Relaxed surfaces of HfZrCN (R3m)

Miller indices refer to the conventional cell with roughly a = 3.3 Å, c = 16.1 Å. A slab's termination, or an adsorbate's site, needn't be the most stable one. Unless it was free, the lattice is the bulk crystal's, which may come from another functional.

A (10-14) slab (4 C, 4 Hf, 4 N and 4 Zr atoms), relaxed in RPBE with the first 8 atoms held:
16
Lattice="3.2898 0 0 0 6.5855 0 0 0 22.008" pbc="T T F"
N 0 3.318 6.263
C 0 6.542 6.26
Zr 1.645 1.622 6.368
Hf 1.645 4.934 6.408
Hf 0 0.003 8.58
C 1.645 1.616 8.604
Zr 0 3.262 8.603
N 1.645 4.946 8.577
Hf 1.645 1.659 10.882
Zr 1.645 4.894 10.884
N 0 0.005 10.979
C 0 3.256 10.971
Hf 0 3.285 13.143
Zr 0 6.554 13.132
N 1.645 1.646 13.231
C 1.645 4.922 13.269

A (10-14) slab with F added as an adsorbate (8 C, 1 F, 8 Hf, 8 N and 8 Zr atoms), relaxed in RPBE with the first 16 atoms held:
33
Lattice="6.5795 0 0 0 6.5855 0 0 0 22.008" pbc="T T F"
C 1.645 4.925 6.234
C 4.935 4.925 6.234
N 1.645 1.644 6.278
N 4.935 1.644 6.278
Hf 0 3.283 6.378
Hf 3.29 3.283 6.378
Zr 0 6.555 6.39
Zr 3.29 6.555 6.39
N 0 0.004 8.604
N 3.29 0.004 8.604
Hf 1.645 1.646 8.601
Hf 4.935 1.646 8.601
C 0 3.259 8.577
C 3.29 3.259 8.577
Zr 1.645 4.906 8.577
Zr 4.935 4.906 8.577
C 1.645 1.612 10.95
C 4.935 1.614 10.935
Zr 0.021 3.28 10.885
Zr 3.269 3.28 10.885
Hf 0.025 6.577 10.911
Hf 3.265 6.577 10.911
N 1.645 4.95 10.958
N 4.935 4.952 11.002
Zr 4.935 1.63 13.142
Hf 4.935 4.943 13.124
Zr 1.645 1.631 13.162
N 3.308 3.308 13.204
N 6.562 3.308 13.204
C 3.301 6.566 13.234
C 6.568 6.566 13.234
Hf 1.645 4.938 13.459
F 1.645 4.739 15.404

A (10-14) slab with F added as an adsorbate (8 C, 1 F, 8 Hf, 8 N and 8 Zr atoms), relaxed in RPBE with the first 16 atoms held:
33
Lattice="6.5795 0 0 0 6.5855 0 0 0 22.008" pbc="T T F"
N 0 3.318 6.263
N 3.29 3.318 6.263
C 0 6.542 6.26
C 3.29 6.542 6.26
Zr 1.645 1.622 6.368
Zr 4.935 1.622 6.368
Hf 1.645 4.934 6.408
Hf 4.935 4.934 6.408
Hf 0 0.003 8.58
Hf 3.29 0.003 8.58
C 1.645 1.616 8.604
C 4.935 1.616 8.604
Zr 0 3.262 8.603
Zr 3.29 3.262 8.603
N 1.645 4.946 8.577
N 4.935 4.946 8.577
N 3.29 0.001 10.938
Hf 1.664 1.634 10.897
Hf 4.915 1.634 10.897
Zr 1.667 4.915 10.906
Zr 4.913 4.915 10.906
C 0 3.261 10.957
C 3.29 3.258 10.973
N 0 6.585 10.984
Hf 0 3.276 13.132
Zr 0 6.547 13.144
N 1.63 1.647 13.196
N 4.949 1.647 13.196
Hf 3.29 3.266 13.151
C 1.637 4.906 13.255
C 4.943 4.906 13.255
Zr 3.29 6.541 13.494
F 3.29 0.204 15.437

A (10-14) slab with F added as an adsorbate (8 C, 1 F, 8 Hf, 8 N and 8 Zr atoms), relaxed in RPBE with the first 16 atoms held:
33
Lattice="6.5795 0 0 0 6.5855 0 0 0 22.008" pbc="T T F"
N 0 3.318 6.263
N 3.29 3.318 6.263
C 0 6.542 6.26
C 3.29 6.542 6.26
Zr 1.645 1.622 6.368
Zr 4.935 1.622 6.368
Hf 1.645 4.934 6.408
Hf 4.935 4.934 6.408
Hf 0 0.003 8.58
Hf 3.29 0.003 8.58
C 1.645 1.616 8.604
C 4.935 1.616 8.604
Zr 0 3.262 8.603
Zr 3.29 3.262 8.603
N 1.645 4.946 8.577
N 4.935 4.946 8.577
Hf 1.627 1.673 10.898
Hf 4.953 1.673 10.898
Zr 1.624 4.878 10.901
Zr 4.956 4.878 10.901
N 0 0.004 10.988
C 0 3.259 10.968
C 3.29 3.26 10.969
N 3.29 6.583 10.963
Hf 3.29 3.277 13.145
Zr 3.29 6.555 13.12
N 1.673 1.626 13.187
N 4.907 1.626 13.187
Zr 0 6.559 13.151
C 1.654 4.938 13.251
C 4.926 4.938 13.251
Hf 0 3.289 13.419
F 0 3.006 15.373
